Relaxed structures from a DFT study of the reaction SiH4(g) → SiH3* + H* (dissociative adsorption; SiH3 goes to the As atom and H to the Ga atom) at two bonded surface atoms (bare Ga and bare As) on clean GaAs(111)A-2×2

They can include metastable forms and reference structures, such as a clean host or a free molecule. Learned potentials proposed many of the starting structures, and made any amorphous part.

A slab (As48Ga45H13Si), relaxed in r2SCAN+rVV10 with the first 33 atoms held:
107
Lattice="13.834 0 0 6.917 11.9806 0 0 0 30" pbc="T T F"
H 6.917 0 6
H 3.458 1.997 6
H 10.375 1.997 6
H 13.834 3.994 6
H 3.459 5.99 6
H 10.376 5.99 6
H 6.917 7.987 6
H 10.376 9.984 6
H 17.293 9.984 6
As 0 0 7.53
As 6.917 0 7.53
As 3.458 1.997 7.53
As 10.375 1.997 7.53
As 6.917 3.994 7.53
As 13.834 3.994 7.53
As 3.459 5.99 7.53
As 10.376 5.99 7.53
As 6.917 7.987 7.53
As 13.834 7.987 7.53
As 10.376 9.984 7.53
As 17.293 9.984 7.53
Ga 2.306 0 8.345
Ga 9.223 0 8.345
Ga 5.764 1.997 8.345
Ga 12.681 1.997 8.345
Ga 2.306 3.994 8.345
Ga 9.223 3.994 8.345
Ga 5.764 5.99 8.345
Ga 12.681 5.99 8.345
Ga 9.223 7.987 8.345
Ga 16.14 7.987 8.345
Ga 5.764 9.984 8.345
Ga 12.681 9.984 8.345
As 2.359 0.001 10.795
As 9.223 0 10.766
As 5.737 1.95 10.794
As 12.654 2.044 10.794
As 9.277 3.994 10.795
As 16.138 3.994 10.766
As 12.653 5.943 10.794
As 5.738 6.037 10.794
As 9.223 7.988 10.766
As 16.194 7.988 10.795
As 5.737 9.937 10.794
As 12.655 10.031 10.794
Ga 11.548 -0.001 11.563
Ga 1.143 1.98 11.564
Ga 8.061 2.013 11.563
Ga 4.629 3.993 11.562
Ga 8.061 5.975 11.564
Ga 14.977 6.008 11.564
Ga 11.548 7.988 11.563
Ga 8.06 10.001 11.564
Ga 14.978 9.968 11.564
Ga 4.612 0 11.721
Ga 11.528 3.993 11.723
Ga 4.612 7.986 11.721
As 11.513 0.001 14.015
As 1.16 2.01 14.018
As 8.08 1.983 14.016
As 4.596 3.994 14.014
As 8.08 6.005 14.016
As 14.993 5.978 14.018
As 11.514 7.987 14.015
As 8.077 9.971 14.018
As 14.994 9.998 14.017
As 4.612 0 14.138
As 11.527 3.994 14.14
As 4.612 7.987 14.138
Ga -0.001 0 14.796
Ga 6.918 3.994 14.786
Ga 13.833 7.988 14.796
Ga 6.943 0.001 14.925
Ga 3.447 2.018 14.923
Ga 10.366 1.974 14.929
Ga 13.857 3.994 14.926
Ga 3.446 5.968 14.923
Ga 10.366 6.013 14.928
Ga 6.942 7.985 14.925
Ga 10.364 9.962 14.923
Ga 17.282 10.005 14.922
As 13.83 0.003 17.296
As 6.906 3.998 17.276
As 13.83 7.992 17.295
Ga 2.48 0 17.438
As 7.207 0.005 17.414
As 10.226 1.742 17.408
Ga 5.672 1.845 17.44
As 3.31 2.249 17.411
Ga 12.587 2.152 17.44
As 14.121 3.996 17.414
As 17.14 5.739 17.411
Ga 12.589 5.839 17.44
Ga 5.668 6.147 17.44
As 10.229 6.249 17.407
As 7.206 7.988 17.415
Ga 16.314 7.988 17.438
As 10.226 9.733 17.411
Ga 19.508 9.83 17.439
Ga 12.59 10.141 17.439
As 17.145 10.237 17.409
Ga 9.393 3.996 17.485
H 9.247 4.05 19.85
H 7.551 2.4 20.356
H 7.117 4.768 20.733
Si 8.134 3.693 20.781
H 8.7 3.58 22.147
